Relaxed crystal structures

MgHgZn2Se4 (I-42m), relaxed in HSEsol:
{"group": "I-42m", "cell": {"a": 5.779, "c": 11.785}, "sites": [["Mg", "2a", 0, 0, 0], ["Hg", "2b", 0, 0, 0.5], ["Zn", "4d", 0, 0.5, 0.25], ["Se", "8i", 0.2437, 0.2437, 0.1348]]}

Mg8Hg8Zn15SnSe32 (P-4), relaxed in HSEsol:
{"group": "P-4", "cell": {"a": 11.635, "c": 11.81}, "sites": [["Mg", "4h", 0.0002, 0.2502, 0.2491], ["Mg", "4h", 0.2432, 0.5006, 0.7549], ["Hg", "4h", 0.0001, 0.2499, 0.7506], ["Hg", "4h", 0.2457, 0.4971, 0.2462], ["Zn", "1a", 0, 0, 0], ["Zn", "1b", 0, 0, 0.5], ["Zn", "1c", 0.5, 0.5, 0], ["Zn", "2g", 0, 0.5, 0.001], ["Zn", "2g", 0, 0.5, 0.5003], ["Zn", "4h", 0.243, 0.7569, 0.4995], ["Zn", "4h", 0.2494, 0.7501, 0.9997], ["Sn", "1d", 0.5, 0.5, 0.5], ["Se", "4h", 0.118, 0.8755, 0.3825], ["Se", "4h", 0.1204, 0.6288, 0.1135], ["Se", "4h", 0.1215, 0.3712, 0.385], ["Se", "4h", 0.1218, 0.128, 0.1151], ["Se", "4h", 0.1254, 0.3767, 0.8878], ["Se", "4h", 0.1278, 0.6229, 0.615], ["Se", "4h", 0.3528, 0.3603, 0.6322], ["Se", "4h", 0.3713, 0.6217, 0.8848]]}

PbMg8Hg8Zn15Se32 (P-4), relaxed in HSEsol:
{"group": "P-4", "cell": {"a": 11.639, "c": 11.818}, "sites": [["Pb", "1a", 0, 0, 0], ["Mg", "4h", 0.0011, 0.2574, 0.2556], ["Mg", "4h", 0.2498, 0.5004, 0.749], ["Hg", "4h", 0.0026, 0.7454, 0.746], ["Hg", "4h", 0.2502, 0.5005, 0.2506], ["Zn", "1b", 0, 0, 0.5], ["Zn", "1c", 0.5, 0.5, 0], ["Zn", "1d", 0.5, 0.5, 0.5], ["Zn", "2g", 0, 0.5, 0.0003], ["Zn", "2g", 0, 0.5, 0.5011], ["Zn", "4h", 0.2502, 0.2507, 0.4997], ["Zn", "4h", 0.2571, 0.2573, 0.9995], ["Se", "4h", 0.122, 0.1285, 0.3848], ["Se", "4h", 0.123, 0.3723, 0.115], ["Se", "4h", 0.1234, 0.6252, 0.388], ["Se", "4h", 0.1289, 0.3798, 0.6134], ["Se", "4h", 0.1288, 0.6216, 0.885], ["Se", "4h", 0.141, 0.8506, 0.1341], ["Se", "4h", 0.3721, 0.6219, 0.6152], ["Se", "4h", 0.3755, 0.3824, 0.8825]]}

Mg8Hg8Zn16TeSe31 (Cm), relaxed in HSEsol:
{"group": "Cm", "cell": {"a": 16.403, "b": 16.418, "c": 11.814, "beta": 90.01}, "sites": [["Mg", "2a", 0, 0, 0], ["Mg", "2a", 0.2401, 0, 0.4897], ["Mg", "2a", 0.4901, 0, 0.9907], ["Mg", "2a", 0.7403, 0, 0.4902], ["Mg", "4b", 0.24, 0.2501, 0.9904], ["Mg", "4b", 0.4904, 0.2489, 0.489], ["Hg", "2a", 0.242, 0, 0.9907], ["Hg", "2a", 0.4901, 0, 0.4898], ["Hg", "2a", 0.7368, 0, 0.9944], ["Hg", "2a", 0.99, 0, 0.4903], ["Hg", "4b", 0.24, 0.2488, 0.4892], ["Hg", "4b", 0.4904, 0.2497, 0.9896], ["Zn", "4b", 0.1155, 0.1254, 0.74], ["Zn", "4b", 0.1146, 0.3749, 0.2411], ["Zn", "4b", 0.115, 0.3752, 0.74], ["Zn", "4b", 0.1159, 0.1255, 0.2415], ["Zn", "4b", 0.3652, 0.1236, 0.7395], ["Zn", "4b", 0.3652, 0.1249, 0.2399], ["Zn", "4b", 0.3652, 0.368, 0.7342], ["Zn", "4b", 0.3646, 0.3749, 0.2408], ["Te", "2a", 0.8703, 0, 0.8564], ["Se", "2a", 0.1146, 0, 0.8547], ["Se", "2a", 0.1182, 0, 0.3554], ["Se", "2a", 0.362, 0, 0.3551], ["Se", "2a", 0.369, 0, 0.8555], ["Se", "2a", 0.6106, 0, 0.8551], ["Se", "2a", 0.6182, 0, 0.3557], ["Se", "2a", 0.8621, 0, 0.3555], ["Se", "4b", 0.1121, 0.2502, 0.3556], ["Se", "4b", 0.1184, 0.2502, 0.8552], ["Se", "4b", 0.2391, 0.3709, 0.1268], ["Se", "4b", 0.2392, 0.3769, 0.6228], ["Se", "4b", 0.2403, 0.1215, 0.6245], ["Se", "4b", 0.2402, 0.1281, 0.1249], ["Se", "4b", 0.3619, 0.2472, 0.8556], ["Se", "4b", 0.3683, 0.2496, 0.3552], ["Se", "4b", 0.4901, 0.1219, 0.1249], ["Se", "4b", 0.4901, 0.1279, 0.6245], ["Se", "4b", 0.4908, 0.3761, 0.1275], ["Se", "4b", 0.4915, 0.3706, 0.6224]]}

SrMg7Hg8Zn16Se32 (P-42m), relaxed in HSEsol:
{"group": "P-42m", "cell": {"a": 11.613, "c": 11.881}, "sites": [["Sr", "1a", 0, 0, 0], ["Mg", "1d", 0.5, 0.5, 0], ["Mg", "2e", 0.5, 0, 0], ["Mg", "4n", 0.2505, 0.2505, 0.4998], ["Hg", "1b", 0.5, 0.5, 0.5], ["Hg", "1c", 0, 0, 0.5], ["Hg", "2f", 0.5, 0, 0.5], ["Hg", "4n", 0.2534, 0.2534, 0.0004], ["Zn", "8o", 0.0004, 0.255, 0.7443], ["Zn", "8o", 0.2507, 0.4994, 0.2499], ["Se", "4n", 0.1285, 0.1285, 0.3659], ["Se", "4n", 0.1364, 0.1364, 0.8489], ["Se", "4n", 0.3721, 0.3721, 0.3653], ["Se", "4n", 0.3802, 0.3802, 0.8647], ["Se", "8o", 0.1218, 0.3779, 0.135], ["Se", "8o", 0.1298, 0.3751, 0.632]]}

Mg8Hg8Zn16Se31S (Cm), relaxed in HSEsol:
{"group": "Cm", "cell": {"a": 16.352, "b": 16.343, "c": 11.769, "beta": 90}, "sites": [["Mg", "2a", 0, 0, 0], ["Mg", "2a", 0.2449, 0, 0.4943], ["Mg", "2a", 0.4946, 0, 0.9946], ["Mg", "2a", 0.7448, 0, 0.494], ["Mg", "4b", 0.2446, 0.25, 0.9945], ["Mg", "4b", 0.4949, 0.2507, 0.4936], ["Hg", "2a", 0.2422, 0, 0.9973], ["Hg", "2a", 0.4948, 0, 0.494], ["Hg", "2a", 0.7455, 0, 0.9946], ["Hg", "2a", 0.9946, 0, 0.4943], ["Hg", "4b", 0.2445, 0.2493, 0.4936], ["Hg", "4b", 0.495, 0.2501, 0.9941], ["Zn", "4b", 0.1194, 0.1249, 0.7448], ["Zn", "4b", 0.1198, 0.12, 0.2402], ["Zn", "4b", 0.1198, 0.374, 0.244], ["Zn", "4b", 0.1198, 0.3749, 0.7442], ["Zn", "4b", 0.3695, 0.1249, 0.7448], ["Zn", "4b", 0.3696, 0.1251, 0.2443], ["Zn", "4b", 0.37, 0.3752, 0.2442], ["Zn", "4b", 0.3702, 0.3752, 0.7451], ["Se", "2a", 0.1229, 0, 0.629], ["Se", "2a", 0.3666, 0, 0.6291], ["Se", "2a", 0.372, 0, 0.1288], ["Se", "2a", 0.6168, 0, 0.1292], ["Se", "2a", 0.623, 0, 0.6288], ["Se", "2a", 0.8666, 0, 0.6291], ["Se", "2a", 0.8743, 0, 0.1285], ["Se", "4b", 0.1165, 0.2497, 0.629], ["Se", "4b", 0.1229, 0.2481, 0.1293], ["Se", "4b", 0.2441, 0.1211, 0.3583], ["Se", "4b", 0.2442, 0.1275, 0.8608], ["Se", "4b", 0.2448, 0.3718, 0.8596], ["Se", "4b", 0.2449, 0.378, 0.3593], ["Se", "4b", 0.3667, 0.2501, 0.1288], ["Se", "4b", 0.3729, 0.2501, 0.629], ["Se", "4b", 0.4948, 0.1218, 0.8596], ["Se", "4b", 0.4947, 0.1284, 0.3594], ["Se", "4b", 0.4952, 0.3795, 0.8613], ["Se", "4b", 0.4957, 0.3726, 0.358], ["S", "2a", 0.1175, 0, 0.1292]]}

CaMg8Hg8Zn15Se32 (P-4), relaxed in HSEsol:
{"group": "P-4", "cell": {"a": 11.642, "c": 11.808}, "sites": [["Ca", "1a", 0, 0, 0], ["Mg", "4h", 0, 0.2566, 0.2547], ["Mg", "4h", 0.2497, 0.5005, 0.7494], ["Hg", "4h", 0.0017, 0.7466, 0.7468], ["Hg", "4h", 0.2501, 0.4996, 0.2504], ["Zn", "1b", 0, 0, 0.5], ["Zn", "1c", 0.5, 0.5, 0], ["Zn", "1d", 0.5, 0.5, 0.5], ["Zn", "2g", 0, 0.5, 0.0001], ["Zn", "2g", 0, 0.5, 0.5014], ["Zn", "4h", 0.2499, 0.2505, 0.4997], ["Zn", "4h", 0.2558, 0.7441, 0.0014], ["Se", "4h", 0.1216, 0.1287, 0.3846], ["Se", "4h", 0.1228, 0.3719, 0.1148], ["Se", "4h", 0.1234, 0.6252, 0.3877], ["Se", "4h", 0.1287, 0.3793, 0.6141], ["Se", "4h", 0.1287, 0.6219, 0.885], ["Se", "4h", 0.1357, 0.8555, 0.1294], ["Se", "4h", 0.3719, 0.6218, 0.615], ["Se", "4h", 0.3751, 0.3815, 0.8827]]}

Mg8Hg8Zn15BeSe32 (P-4), relaxed in HSEsol:
{"group": "P-4", "cell": {"a": 11.541, "c": 11.764}, "sites": [["Mg", "4h", 0.0005, 0.2502, 0.2503], ["Mg", "4h", 0.2532, 0.5006, 0.7475], ["Hg", "4h", 0.0003, 0.7505, 0.7497], ["Hg", "4h", 0.2541, 0.4986, 0.2533], ["Zn", "1a", 0, 0, 0], ["Zn", "1b", 0, 0, 0.5], ["Zn", "1c", 0.5, 0.5, 0], ["Zn", "2g", 0, 0.5, 0.0002], ["Zn", "2g", 0, 0.5, 0.5], ["Zn", "4h", 0.25, 0.7498, 0.9997], ["Zn", "4h", 0.2538, 0.746, 0.4994], ["Be", "1d", 0.5, 0.5, 0.5], ["Se", "4h", 0.1222, 0.6275, 0.3846], ["Se", "4h", 0.1217, 0.8716, 0.1154], ["Se", "4h", 0.1235, 0.3728, 0.1166], ["Se", "4h", 0.1237, 0.1302, 0.3861], ["Se", "4h", 0.1283, 0.3786, 0.6156], ["Se", "4h", 0.1291, 0.6212, 0.8835], ["Se", "4h", 0.372, 0.3783, 0.8846], ["Se", "4h", 0.3809, 0.6124, 0.6068]]}
